Relaxed structures: BeHgGeSe4

In BeHgGeSe4, every Ge atom was replaced by Si, Sn or Pb. Each began in the structure of BeHgGeSe4, and the atoms and the lattice relaxed within its symmetry.

BeHgGeSe4 (I-4), relaxed in r2SCAN (VASP):
{"group": "I-4", "cell": {"a": 5.724, "c": 10.396}, "sites": [["Be", "2d", 0, 0.5, 0.75], ["Ge", "2b", 0, 0, 0.5], ["Hg", "2a", 0, 0, 0], ["Se", "8g", 0.2204, 0.2342, 0.6451]]}

BeHgGeSe4 (I-4), relaxed in PBEsol (VASP):
{"group": "I-4", "cell": {"a": 5.65, "c": 10.337}, "sites": [["Be", "2d", 0, 0.5, 0.75], ["Ge", "2b", 0, 0, 0.5], ["Hg", "2a", 0, 0, 0], ["Se", "8g", 0.2267, 0.232, 0.6481]]}

BeHgGeSe4 (I-4), relaxed in PBEsol+D3(BJ) (GPAW):
{"group": "I-4", "cell": {"a": 5.559, "c": 10.242}, "sites": [["Be", "2d", 0, 0.5, 0.75], ["Ge", "2b", 0, 0, 0.5], ["Hg", "2a", 0, 0, 0], ["Se", "8g", 0.2277, 0.7678, 0.3498]]}

BeHgSiSe4 (I-4), relaxed in PBEsol (VASP):
{"group": "I-4", "cell": {"a": 5.6, "c": 10.243}, "sites": [["Be", "2d", 0, 0.5, 0.75], ["Hg", "2a", 0, 0, 0], ["Se", "8g", 0.2197, 0.225, 0.6443], ["Si", "2b", 0, 0, 0.5]]}

BeHgSiSe4 (I-4), relaxed in PBEsol+D3(BJ) (GPAW):
{"group": "I-4", "cell": {"a": 5.514, "c": 10.135}, "sites": [["Be", "2d", 0, 0.5, 0.75], ["Hg", "2a", 0, 0, 0], ["Se", "8g", 0.221, 0.7749, 0.3535], ["Si", "2b", 0, 0, 0.5]]}

BeHgSiSe4 (I-4), relaxed in HSE06 (VASP):
{"group": "I-4", "cell": {"a": 5.659, "c": 10.295}, "sites": [["Be", "2d", 0, 0.5, 0.75], ["Hg", "2a", 0, 0, 0], ["Se", "8g", 0.2126, 0.2288, 0.6409], ["Si", "2b", 0, 0, 0.5]]}

BeHgSnSe4 (I-4), relaxed in PBEsol (VASP):
{"group": "I-4", "cell": {"a": 5.791, "c": 10.583}, "sites": [["Be", "2d", 0, 0.5, 0.75], ["Hg", "2a", 0, 0, 0], ["Se", "8g", 0.2359, 0.2494, 0.6528], ["Sn", "2b", 0, 0, 0.5]]}

BeHgSnSe4 (I-4), relaxed in PBEsol+D3(BJ) (GPAW):
{"group": "I-4", "cell": {"a": 5.681, "c": 10.497}, "sites": [["Be", "2d", 0, 0.5, 0.75], ["Hg", "2a", 0, 0, 0], ["Se", "8g", 0.2418, 0.244, 0.6551], ["Sn", "2b", 0, 0, 0.5]]}

BeHgSnSe4 (I-4), relaxed in HSE06 (VASP):
{"group": "I-4", "cell": {"a": 5.862, "c": 10.656}, "sites": [["Be", "2d", 0, 0.5, 0.75], ["Hg", "2a", 0, 0, 0], ["Se", "8g", 0.2277, 0.2534, 0.6486], ["Sn", "2b", 0, 0, 0.5]]}

BeHgPbSe4 (I-4), relaxed in PBEsol (VASP):
{"group": "I-4", "cell": {"a": 5.866, "c": 10.642}, "sites": [["Be", "2d", 0, 0.5, 0.75], ["Hg", "2a", 0, 0, 0], ["Pb", "2b", 0, 0, 0.5], ["Se", "8g", 0.2409, 0.742, 0.8433]]}

BeHgPbSe4 (I-4), relaxed in PBEsol+D3(BJ) (GPAW):
{"group": "I-4", "cell": {"a": 5.736, "c": 10.574}, "sites": [["Be", "2d", 0, 0.5, 0.75], ["Hg", "2a", 0, 0, 0], ["Pb", "2b", 0, 0, 0.5], ["Se", "8g", 0.2477, 0.7484, 0.8411]]}

BeHgPbSe4 (I-4), relaxed in HSE06 (VASP):
{"group": "I-4", "cell": {"a": 5.94, "c": 10.712}, "sites": [["Be", "2d", 0, 0.5, 0.75], ["Hg", "2a", 0, 0, 0], ["Pb", "2b", 0, 0, 0.5], ["Se", "8g", 0.233, 0.2625, 0.6519]]}

BeHgSiSe4 (I-4), held on the lattice of BeHgGeSe4, relaxed in r2SCAN (VASP):
{"group": "I-4", "cell": {"a": 5.724, "c": 10.397}, "sites": [["Be", "2d", 0, 0.5, 0.75], ["Hg", "2a", 0, 0, 0], ["Se", "8g", 0.2105, 0.2293, 0.6399], ["Si", "2b", 0, 0, 0.5]]}

BeHgSiSe4 (I-4), held on the lattice of BeHgGeSe4, relaxed in PBEsol (VASP):
{"group": "I-4", "cell": {"a": 5.65, "c": 10.337}, "sites": [["Be", "2d", 0, 0.5, 0.75], ["Hg", "2a", 0, 0, 0], ["Se", "8g", 0.2167, 0.2272, 0.6428], ["Si", "2b", 0, 0, 0.5]]}

BeHgSiSe4 (I-4), held on the lattice of BeHgGeSe4, relaxed in PBEsol+D3(BJ) (GPAW):
{"group": "I-4", "cell": {"a": 5.559, "c": 10.242}, "sites": [["Be", "2d", 0, 0.5, 0.75], ["Hg", "2a", 0, 0, 0], ["Se", "8g", 0.2224, 0.223, 0.645], ["Si", "2b", 0, 0, 0.5]]}

BeHgSiSe4 (I-4), held on the lattice of BeHgGeSe4, relaxed in HSE06 (VASP):
{"group": "I-4", "cell": {"a": 5.716, "c": 10.401}, "sites": [["Be", "2d", 0, 0.5, 0.75], ["Hg", "2a", 0, 0, 0], ["Se", "8g", 0.2093, 0.2311, 0.6392], ["Si", "2b", 0, 0, 0.5]]}
